Relaxed structures: amorphous In31Sn27Ga23Zn19 oxide

A learned potential made each cell by melting and quenching, and DFT then relaxed it at 0 K.

A cell of the glass, with its volume free (Ga9In13O63Sn11Zn8), relaxed in r2SCAN+rVV10:
104
Lattice="10.9535 0 0 0 10.9535 0 0 0 10.9535" pbc="T T T"
O 5.186 4.278 0.29
Sn 2.986 6.412 0.35
Ga 4.413 2.618 0.423
O 2.134 10.488 0.364
O 2.012 4.538 0.529
Sn 0.01 4.027 0.572
O 9.034 3.406 0.707
O 7.281 8.648 0.654
O 5.455 10.73 1.092
O 9.025 10.952 1.146
O 10.347 5.794 1.168
O 7.43 5.858 1.232
Sn 0.152 7.753 1.225
O 0.357 2.212 1.537
In 5.269 8.635 1.502
O 4.639 6.647 1.556
O 6.675 2.712 1.987
O 1.852 6.905 1.959
In 8.733 1.903 2.082
O 3.966 2.17 2.183
Zn 2.333 10.011 2.228
Ga 8.872 5.923 2.335
In 5.736 4.952 2.351
O 0.524 9.279 2.442
Sn 8.316 9.482 2.362
O 9.386 7.732 2.46
Sn 5.633 1.035 2.602
O 3.738 8.967 2.934
O 3.708 4.892 3.052
O 7.498 0.503 3.202
O 6.624 8.824 3.202
Ga 0.638 1.721 3.351
O 1.952 0.499 3.487
In 3.225 6.926 3.519
Ga 3.209 3.278 3.562
O 8.948 4.822 3.732
O 9.827 1.757 3.912
O 1.461 3.147 4.147
O 4.965 0.179 4.213
O 9.277 9.861 4.186
In 0.099 8.766 4.448
O 6.076 4.796 4.499
O 4.86 7.292 4.708
Sn 5.663 9.221 4.933
Sn 8.415 0.521 5.042
O 1.779 7.38 4.987
In 3.076 0.183 5.194
O 3.857 2.569 5.19
Ga 8.959 5.681 5.341
O 10.169 7.067 5.293
O 7.901 2.4 5.712
Zn 9.795 2.989 5.708
O 1.195 9.929 5.826
In 5.903 3.2 5.872
O 2.16 4.888 5.985
Ga 0.673 6.029 5.981
O 6.939 10.474 5.961
Sn 5.88 6.264 6.077
O 6.911 7.98 6.087
O 4.104 9.619 6.151
Sn 2.051 2.904 6.304
O 0.31 1.984 6.445
O 10.236 4.719 6.413
O 7.676 5.427 6.596
In 2.544 8.394 6.763
O 9.137 0.454 6.938
O 2.622 0.994 7.095
O 5.147 4.749 7.206
In 0.283 0.018 7.437
O 5.946 1.8 7.412
In 7.944 9.285 7.449
Zn 3.202 5.529 7.488
O 4.284 7.218 7.468
O 1.221 6.787 7.623
O 9.984 9.022 7.758
Ga 7.773 1.496 7.891
O 3.006 3.392 8.029
Zn 8.714 4.843 8.167
In 4.203 1.424 8.435
O 1.696 9.29 8.559
O 8.266 3.026 8.791
Zn 5.083 8.374 8.795
Sn 0.03 7.77 8.928
O 6.974 8.132 8.947
O 7.674 10.899 9.078
Zn 5.263 5.174 9.184
O 9.518 6.321 9.237
O 4.476 10.356 9.165
O 10.753 0.371 9.427
O 3.376 5.464 9.533
O 7.085 5.413 9.569
Ga 2.302 3.826 9.691
O 0.512 3.23 9.773
Ga 2.901 9.594 9.936
O 5.712 1.915 10.216
Zn 9.254 10.421 10.223
O 2.999 2.105 10.286
Zn 6.154 10.903 10.257
Sn 7.949 7.108 10.399
O 1.26 7.351 10.496
O 3.958 8.166 10.547
In 7.208 3.511 10.591
O 9.826 8.479 10.643
In 1.067 1.203 10.737

A cell of the glass, with its volume free (Ga10In12O62Sn11Zn7), relaxed in r2SCAN+rVV10:
102
Lattice="10.9394 0 0 0 10.9394 0 0 0 10.9394" pbc="T T T"
O 9.249 5.956 0.098
O 6.623 5.146 0.28
O 4.916 2.896 0.366
In 7.483 7.094 0.423
O 8.105 2.059 0.558
O 6.409 10.564 0.595
O 3.679 5.675 0.718
O 1.277 10.694 0.751
Zn 1.811 4.753 1.046
O 2.008 2.845 1.106
Sn 8.425 4.13 1.079
In 0.235 1.67 1.266
In 8.356 10.089 1.326
In 6.237 1.577 1.415
Sn 5.128 4.664 1.617
O 10.132 3.516 1.949
O 10.736 7.814 2.022
O 2.521 8.1 2.017
O 9.719 0.382 2.074
O 7.679 8.233 2.091
O 6.767 3.581 2.341
Sn 1.933 10.101 2.492
O 5.651 6.386 2.679
O 1.366 5.447 2.849
O 8.555 5.625 2.765
O 3.838 10.231 2.885
O 1.203 0.988 3.098
In 4.335 7.995 3.129
O 4.161 3.9 3.268
Ga 1.256 7.418 3.344
Sn 9.223 7.693 3.309
O 5.791 1.274 3.411
In 10.417 4.637 3.679
Ga 7.018 5.935 3.894
Zn 10.361 10.742 3.852
O 0.962 9.257 3.997
O 8.903 9.541 4.033
O 5.767 9.117 4.113
Sn 2.714 4.803 4.247
Ga 4.928 10.827 4.227
Zn 5.9 3.026 4.279
O 2.909 6.886 4.439
O 10.68 6.747 4.459
O 1.151 3.531 4.69
Ga 1.347 1.666 4.786
O 8.027 7.158 4.908
O 6.378 4.779 5.074
O 10.558 1.103 5.324
In 7.375 9.207 5.419
O 2.791 0.924 5.539
O 9.587 4.534 5.605
O 6.659 2.404 5.992
O 5.179 10.723 6.07
O 3.144 4.957 6.178
In 9.941 6.668 6.486
O 7.812 0.011 6.56
Zn 10.818 3.445 6.638
In 7.664 4.059 6.6
Ga 3.01 6.786 6.617
O 4.656 7.619 6.591
O 1.227 7.323 6.754
O 9.975 9.175 6.923
Sn 9.74 0.391 7.022
Ga 4.729 9.314 7.238
O 7.017 8.392 7.284
Sn 6.151 1.073 7.365
O 1.488 2.646 7.481
Sn 2.635 0.939 7.553
O 4.339 2.077 7.644
O 9.339 2.351 7.566
O 8.276 5.772 7.622
O 2.922 9.76 7.606
Zn 6.204 6.677 7.698
Sn 0.946 9.007 7.739
O 0.713 0.071 7.813
In 3.841 4.128 7.927
O 5.83 4.788 8.066
O 10.889 4.712 8.317
O 3.38 6.297 8.51
O 5.498 10.379 8.597
O 9.978 7.313 8.719
In 8.446 8.901 8.69
O 9.062 0.011 8.987
O 6.844 2.011 8.996
Ga 0.907 3.367 9.126
Ga 9.415 5.476 9.148
Sn 8.818 1.937 9.549
O 2.931 0.911 9.648
O 2.654 3.792 9.626
Zn 6.426 3.852 9.635
O 1.401 8.553 9.67
O 8.487 3.943 9.836
O 6.534 7.967 9.789
O 10.763 2.276 10.178
Ga 5.589 9.514 10.227
Sn 2.938 7.017 10.292
Zn 2.455 10.126 10.303
O 3.921 8.786 10.608
Ga 3.197 2.385 10.724
O 8.99 8.807 10.745
O 1.221 6.126 10.786
In 10.734 7.634 10.869

A cell of the glass, with its volume free (Ga9In13O63Sn11Zn8), relaxed in r2SCAN+rVV10:
104
Lattice="10.8274 0 0 0 10.8274 0 0 0 10.8274" pbc="T T T"
O 4.898 7.566 0.113
In 0.168 4.33 0.236
O 7.89 8.273 0.173
O 10.714 8.779 0.195
Sn 3.211 6.495 0.554
O 3.609 4.531 0.719
Sn 8.482 6.418 0.732
Sn 7.947 3.018 0.833
O 1.445 0.65 0.894
O 6.908 1.19 0.852
Ga 1.439 9.593 0.853
O 3.505 9.994 0.987
Ga 3.317 0.981 1.289
O 6.241 3.88 1.256
O 9.121 4.614 1.27
O 1.421 5.906 1.328
O 9.308 10.715 1.368
In 10.572 1.487 1.825
O 7.003 6.421 2.105
Zn 9.724 8.959 2.099
O 0.723 3.368 2.199
In 5.903 8.178 2.237
Zn 2.562 3.88 2.327
O 3.825 2.365 2.36
O 9.664 6.984 2.384
O 3.756 7.328 2.467
O 1.088 8.764 2.545
O 8.645 2.17 2.586
Ga 0.648 6.916 2.645
Sn 7.521 0.389 2.658
O 7.877 9.104 2.747
O 5.589 10.21 2.793
Sn 5.486 3.45 2.989
Zn 2.982 9.142 3.104
O 2.955 0.21 3.428
O 6.144 1.692 3.761
O 3.82 4.468 3.854
In 8.005 5.973 3.917
O 0.206 1.143 3.965
Ga 4.738 0.481 4.101
Zn 0.013 3.53 4.067
O 6.688 4.416 4.257
O 1.216 6.263 4.261
In 3.321 6.451 4.382
O 6.268 7.781 4.406
Ga 7.841 8.913 4.63
O 8.233 10.808 4.557
Ga 1.957 1.258 4.698
O 9.508 4.668 4.783
O 3.052 8.469 4.976
O 8.955 7.459 5.153
O 3.772 1.755 5.306
O 1.4 2.966 5.394
Zn 10.586 6.105 5.544
In 9.893 0.682 5.652
Zn 7.462 3.468 5.745
O 5.012 10.397 5.797
O 10.614 9.431 5.851
In 3.791 3.761 5.973
Ga 1.618 8.992 6.027
O 4.485 6.349 6.155
In 5.353 8.35 6.169
O 2.034 0.024 6.255
O 8.305 1.864 6.546
O 7.485 9.289 6.505
Zn 6.987 0.365 6.614
O 5.644 3.277 6.694
O 2.292 4.978 6.854
Ga 9.318 8.436 6.967
Sn 3.819 0.729 7.136
O 7.567 4.945 7.224
O 10.415 6.752 7.352
O 2.023 7.969 7.536
O 0.001 1.394 7.58
In 1.071 3.318 7.552
Sn 3.349 6.393 7.833
O 5.612 0.851 7.948
O 3.12 2.519 7.878
O 10.026 4.01 8.249
Ga 6.25 4.12 8.232
Zn 1.005 10.691 8.189
O 8.228 7.651 8.303
O 4.737 7.988 8.276
Sn 8.956 5.728 8.405
O 10.405 9.371 8.48
In 9.072 2.163 8.593
O 2.927 10.515 8.708
O 4.628 4.847 8.84
O 8.079 0.374 9.105
In 0.654 7.587 9.228
O 7.066 2.892 9.47
O 2.352 6.043 9.524
In 6.526 7.663 9.493
Sn 6.208 0.977 9.832
O 1.497 3.362 9.783
Sn 3.477 3.447 9.806
O 7.433 5.695 9.893
Sn 3.968 9.281 9.93
O 5.848 9.832 10.002
O 10.131 6.145 10.118
In 9.097 9.805 10.186
O 4.267 1.699 10.48
O 2.296 8.294 10.516
O 9.688 2.453 10.704

A cell of the glass, with its volume free (Ga9In13O63Sn11Zn8), relaxed in r2SCAN+rVV10:
104
Lattice="10.9121 0 0 0 10.9121 0 0 0 10.9121" pbc="T T T"
Sn 5.033 10.617 0.05
O 6.931 0.508 0.089
Sn 3.093 2.912 0.109
O 5.936 8.868 0.708
O 3.437 9.622 0.655
In 0.162 4.155 0.842
O 9.643 5.703 0.769
O 4.225 1.387 0.854
O 9.507 0.518 0.985
In 7.85 4.537 1.014
Ga 1.669 9.535 1.093
O 1.319 2.248 1.16
Sn 7.724 8.047 1.303
O 9.632 8.573 1.53
O 6.85 6.246 1.599
In 4.053 7.864 1.616
O 6.636 2.929 1.763
O 1.762 7.873 1.82
Sn 7.918 1.383 1.864
O 9.335 3.276 1.91
O 3.663 3.651 2.013
O 0.907 10.669 2.426
Ga 9.992 10.182 2.468
O 0.806 5.058 2.641
O 6.127 0.463 2.657
Sn 4.882 2.144 2.694
Ga 1.453 1.503 2.855
In 0.095 7.181 2.901
O 4.312 6.474 3.138
O 7.194 8.317 3.257
O 4.361 9.221 3.296
O 8.695 0.267 3.382
In 2.809 5.103 3.37
Zn 6.226 6.346 3.426
O 3.146 1.297 3.64
Sn 10.071 4.248 3.749
O 9.358 6.12 3.733
Ga 6.026 9.783 3.666
O 0.45 2.633 3.899
O 10.278 8.94 4.028
O 8.509 3.16 4.375
O 1.791 6.973 4.394
O 5.393 2.618 4.533
Zn 3.375 8.137 4.543
Zn 8.496 8.749 4.829
Zn 9.214 1.339 4.896
O 6.332 5.358 5.068
O 2.737 4.445 5.329
O 6.874 9.803 5.318
Ga 3.286 0.576 5.36
O 2.582 9.784 5.504
O 0.013 0.713 5.573
Sn 6.908 3.39 5.582
O 10.793 4.703 5.65
In 0.549 9.482 5.661
Zn 0.884 2.673 5.819
O 4.629 7.703 6.023
In 1.476 6.008 6.213
O 7.783 1.615 6.26
O 4.753 0.1 6.402
Zn 9.375 5.828 6.41
O 8.117 7.355 6.421
Ga 6.572 0.3 6.469
O 2.597 1.854 6.611
Sn 6.139 6.583 6.636
O 9.361 9.901 6.624
O 0.583 7.771 6.939
In 3.701 3.669 6.988
O 7.962 4.478 6.982
O 5.619 3.05 7.155
Ga 10.362 0.558 7.38
O 10.612 2.546 7.48
In 4.39 9.192 7.525
O 1.096 10.536 7.788
O 2.206 4.916 7.917
Sn 8.217 8.846 7.916
O 5.281 5.527 8.118
O 6.271 8.043 8.157
O 7.059 10.511 8.186
Zn 2.737 0.723 8.347
Sn 9.11 3.593 8.412
O 10.021 5.385 8.355
O 2.924 8.125 8.514
Zn 1.032 3.599 8.821
Sn 0.985 8.773 8.78
Ga 6.009 3.753 8.89
O 9.834 8.598 8.99
O 9.574 0.565 9.06
O 7.528 2.536 9.063
O 4.332 10.72 9.074
Ga 7.802 0.766 9.416
O 4.312 3.363 9.498
O 1.909 1.945 9.565
In 2.731 6.206 9.556
In 6.045 6.682 9.906
In 9.833 6.73 9.943
O 7.131 4.846 9.97
O 0.95 7.177 10.007
O 10.282 3.157 10.051
O 7.884 7.612 10.24
O 0.908 10.058 10.441
In 0.106 1.094 10.54
O 1.908 4.522 10.622
O 4.26 6.573 10.857

A cell of the glass, with its volume free (Ga10In12O62Sn11Zn7), relaxed in r2SCAN+rVV10:
102
Lattice="10.8272 0 0 0 10.8272 0 0 0 10.8272" pbc="T T T"
O 8.142 0.222 0.157
In 10.047 2.017 0.393
Zn 0.407 6.986 0.387
O 4.031 6.418 0.541
O 9.7 8.179 0.507
O 3.81 3.41 0.835
O 2.971 10.705 0.752
O 10.804 0.095 0.911
O 0.834 3.057 0.954
O 8.766 5.496 0.98
O 1.801 8.347 1.004
O 5.464 1.177 1.229
Sn 8.025 7.412 1.344
Sn 5.122 4.88 1.419
O 1.429 5.629 1.429
O 6.59 9.071 1.425
Sn 7.213 0.251 1.933
O 6.285 6.53 2.073
Ga 2.697 6.846 2.15
O 8.767 1.853 2.181
In 8.515 3.964 2.379
Ga 2.534 9.858 2.372
O 6.488 3.772 2.614
Zn 0.883 4.055 2.557
Ga 5.487 8.129 2.644
O 3.703 8.382 2.783
In 10.265 0.224 2.923
Ga 4.657 1.448 2.905
O 3.892 5.434 2.989
O 8.558 9.929 3.025
O 8.77 7.201 3.256
O 3.307 0.41 3.514
O 6.166 0.584 3.588
O 10.067 4.46 3.575
O 1.102 10.048 3.561
O 1.684 6.764 3.868
O 4.482 2.867 4.151
O 1.634 3.374 4.207
In 10.511 6.469 4.244
Ga 3.223 4.272 4.272
O 6.207 8.441 4.329
Ga 6.2 3.465 4.468
O 10.421 1.447 4.641
Sn 8.301 8.596 4.67
In 1.814 0.644 5.004
Zn 5.928 10.281 5.089
O 10.255 8.395 5.237
O 6.642 5.002 5.337
O 7.078 2.198 5.516
Zn 0.034 3.556 5.46
Zn 2.664 7.016 5.484
O 7.871 10.255 5.688
O 3.348 5.106 5.917
O 9.856 5.452 5.989
In 5.732 6.749 5.967
Sn 9.001 1.003 6.058
O 7.666 7.471 6.263
O 4.148 8.015 6.274
O 2.147 9.844 6.535
O 4.993 0.179 6.577
O 2.115 1.877 6.623
Zn 8.128 4.609 6.589
O 9.453 2.835 6.829
O 10.575 0.001 6.912
O 1.435 7.1 7.025
Sn 0.364 8.915 6.978
Sn 6.016 1.844 7.259
O 4.704 3.314 7.304
O 0.869 4.183 7.319
Sn 2.755 3.653 7.418
Sn 3.931 9.565 7.604
O 7.805 1.01 7.844
Sn 10.685 5.833 7.816
O 7.082 3.553 8.02
O 5.842 6.282 8.093
O 10.055 7.72 8.096
In 1.232 0.929 8.32
In 7.948 7.583 8.291
O 8.771 5.49 8.526
Ga 8.755 2.509 8.571
Ga 5.477 4.521 8.61
Zn 2.508 6.615 8.621
O 5.681 9.063 8.675
O 3.504 4.973 8.897
O 8.476 9.48 8.926
O 3.095 10.819 8.991
O 5.545 1.387 9.202
O 3.284 8.235 9.204
O 0.753 9.646 9.249
O 10.175 1.262 9.269
O 2.359 2.588 9.273
In 6.837 10.621 9.411
O 0.899 5.883 9.613
In 5.175 7.344 9.886
O 8.709 3.287 10.237
Ga 7.971 5.02 10.168
O 7.268 7.077 10.267
Ga 2.323 9.466 10.336
Sn 9.843 9.928 10.271
O 6.122 4.621 10.421
In 3.916 1.513 10.523
In 2.119 4.296 10.642

A cell of the glass, with its volume free (Ga9In13O63Sn11Zn8), relaxed in r2SCAN+rVV10:
104
Lattice="10.8908 0 0 0 10.8908 0 0 0 10.8908" pbc="T T T"
O 4.224 0.18 0.042
O 9.195 8.532 0.166
O 6.931 4.2 0.507
Ga 8.409 5.504 0.499
O 2.125 2.726 0.638
Ga 8.468 2.703 0.606
O 1.737 0.105 0.806
O 1.379 8.184 0.837
O 10.172 1.894 1.001
O 4.969 2.415 1.135
O 1.684 5.305 1.148
Ga 3.292 1.376 1.227
O 6.644 8.595 1.392
O 9.446 4.212 1.534
Ga 5.292 4.305 1.509
O 9.379 10.44 1.825
In 0.501 9.746 1.959
O 7.744 1.866 2.142
O 8.27 6.445 2.095
In 2.742 6.984 2.064
Sn 8.59 8.448 2.142
O 3.635 8.958 2.097
In 0.708 3.742 2.234
O 4.548 5.872 2.511
Sn 9.503 1.389 3.022
In 5.865 1.686 3.043
Zn 5.546 8.356 2.961
O 3.483 1.266 3.079
O 5.632 10.48 3.187
O 5.979 3.838 3.271
O 10.334 8.381 3.254
O 0.554 1.974 3.392
In 8.707 4.805 3.42
O 1.568 10.1 3.736
O 2.751 4.028 3.829
Sn 3.647 10.234 3.807
O 7.537 8.438 3.906
O 10.835 4.81 4.032
O 1.935 7.18 3.98
O 8.935 2.925 4.33
Sn 4.533 4.76 4.291
O 8.96 0.079 4.395
Zn 2.227 2.012 4.567
O 4.456 8.553 4.578
Zn 7.044 10.354 4.593
Zn 1.632 5.423 4.73
Sn 0.785 8.677 4.885
O 7.947 5.822 5.044
O 6.176 1.227 5.077
O 5.233 6.216 5.514
Sn 8.513 7.708 5.547
O 3.224 0.364 5.585
In 10.313 3.558 5.783
O 10.462 7.367 5.801
O 4.734 3.612 6.033
O 1.494 3.083 6.082
Ga 3.88 7.635 6.07
O 7.865 9.437 6.345
In 9.236 0.283 6.402
O 2.703 6.022 6.439
O 2.187 8.566 6.397
O 0.058 10.023 6.497
Sn 6.757 5.395 6.657
Sn 5.87 2.097 6.799
O 7.459 3.55 6.805
O 9.989 2.05 7.229
O 10.466 5.045 7.336
O 4.669 8.885 7.323
Zn 3.792 4.738 7.388
In 0.946 6.754 7.426
O 7.888 6.922 7.353
Sn 3.238 10.378 7.408
O 7.401 0.797 7.475
Zn 6.369 9.858 7.61
Ga 1.687 2.58 7.809
O 4.852 0.688 8.002
O 5.431 5.556 8.154
O 1.817 0.819 8.271
Ga 0.482 9.867 8.332
In 8.335 2.337 8.49
O 3.144 3.478 8.649
O 10.702 8.092 8.648
O 6.087 2.962 8.901
O 2.221 9.35 8.907
Ga 10.417 4.643 9.133
In 8.673 7.699 9.136
O 1.383 5.812 9.335
O 7.041 9.175 9.344
O 0.706 3.203 9.364
O 10.263 10.886 9.426
Ga 5.96 4.694 9.711
O 8.915 3.718 9.833
In 5.634 1.341 10.099
O 9.743 6.07 10.18
O 7.072 6.384 10.154
Sn 2.464 4.394 10.349
O 7.743 1.235 10.357
In 0.642 1.362 10.409
Zn 0.409 7.203 10.486
Sn 5.958 8.014 10.545
O 4.087 7.639 10.552
Zn 8.814 10.498 10.735
O 4.406 4.821 10.782
In 2.986 9.384 10.878
